Relaxed point defects in ZnWO4 (P2/c)

Each is one defect in a periodic cell, named by the atoms that it adds and removes. Nearby atoms may have rearranged, and its site needn't be the most stable one. Unless it was free, the lattice is the bulk crystal's, which may come from another functional.

One O vacancy (O63W16Zn16), relaxed in r2SCAN:
95
Lattice="9.3495 -5.7251 0.0041 -18.6989 0 -0.0082 0.1003 5.7251 -9.8241" pbc="T T T"
O -3.283 2.247 -9.516
O 1.416 2.247 -9.499
O -12.608 2.28 -9.522
O -17.46 5.01 -9.356
O -12.796 5.023 -9.365
O -8.13 4.953 -9.367
O -3.471 5.022 -9.357
Zn -8.927 1.529 -8.871
Zn -4.588 1.027 -8.559
Zn 0.07 1.039 -8.59
Zn 4.778 1.044 -8.597
W -16.287 3.918 -8.594
W -11.599 3.928 -8.603
W -6.904 3.926 -8.577
W -2.272 3.917 -8.595
O -1.063 -0.683 -7.851
O -5.739 -0.709 -7.835
O 3.627 -0.691 -7.827
O 8.242 -0.746 -7.817
O -1.271 2.249 -7.685
O -10.564 2.283 -7.712
O -5.948 2.279 -7.692
O 3.432 2.254 -7.664
O -17.311 3.475 -7.055
O -12.619 3.483 -7.069
O -7.976 3.485 -7.069
O -3.311 3.455 -7.054
O -8.141 0.775 -6.955
O -12.794 0.728 -6.905
O -3.474 0.702 -6.877
O 1.21 0.717 -6.89
Zn -9.291 -0.961 -6.202
W -11.584 1.831 -6.179
Zn -4.619 -1.031 -6.133
Zn 0.055 -0.992 -6.131
Zn 4.751 -1.023 -6.119
W -6.965 1.828 -6.128
W -2.285 1.823 -6.14
W 2.403 1.822 -6.132
O -10.412 0.725 -5.403
O -5.771 0.718 -5.392
O -1.09 0.725 -5.381
O 3.591 0.717 -5.375
O -5.959 -2.247 -5.22
O -1.263 -2.238 -5.23
O 3.387 -2.231 -5.209
O 8.074 -2.242 -5.227
O -17.327 2.262 -4.591
O -12.632 2.26 -4.627
O -7.994 2.272 -4.597
O -3.313 2.265 -4.597
O -8.174 -0.684 -4.464
O -12.841 -0.701 -4.434
O -3.499 -0.708 -4.431
O 1.176 -0.683 -4.41
W -11.641 -1.812 -3.696
W -7.008 -1.793 -3.692
W -2.306 -1.818 -3.688
W 2.364 -1.797 -3.663
Zn -13.952 1.034 -3.709
Zn -9.326 1.045 -3.68
Zn -4.642 1.036 -3.684
Zn 0.031 1.035 -3.667
O -10.46 -0.697 -2.941
O -5.803 -0.705 -2.931
O -1.122 -0.715 -2.92
O 3.549 -0.693 -2.896
O -1.316 -3.47 -2.766
O 3.373 -3.46 -2.759
O 8.051 -3.461 -2.766
O -5.954 -3.449 -2.771
O -12.671 -2.252 -2.151
O -3.35 -2.26 -2.152
O -8.016 -2.25 -2.149
O 1.333 -2.245 -2.132
O -12.896 0.711 -1.973
O -8.197 0.722 -1.981
O -3.514 0.71 -1.977
O -17.568 0.74 -1.927
W -6.955 -3.91 -1.256
W -2.347 -3.908 -1.222
W 2.346 -3.903 -1.218
W 7.024 -3.906 -1.22
Zn -14.006 -1.062 -1.231
Zn -9.35 -1.006 -1.246
Zn -4.663 -1.011 -1.241
Zn -0.013 -1.005 -1.189
O -1.146 -5.009 -0.477
O 3.526 -5.026 -0.471
O -5.876 -5.004 -0.384
O 8.228 -4.975 -0.449
O -10.65 -2.255 -0.309
O -6.051 -2.292 -0.311
O -1.348 -2.255 -0.314
O 3.35 -2.264 -0.304
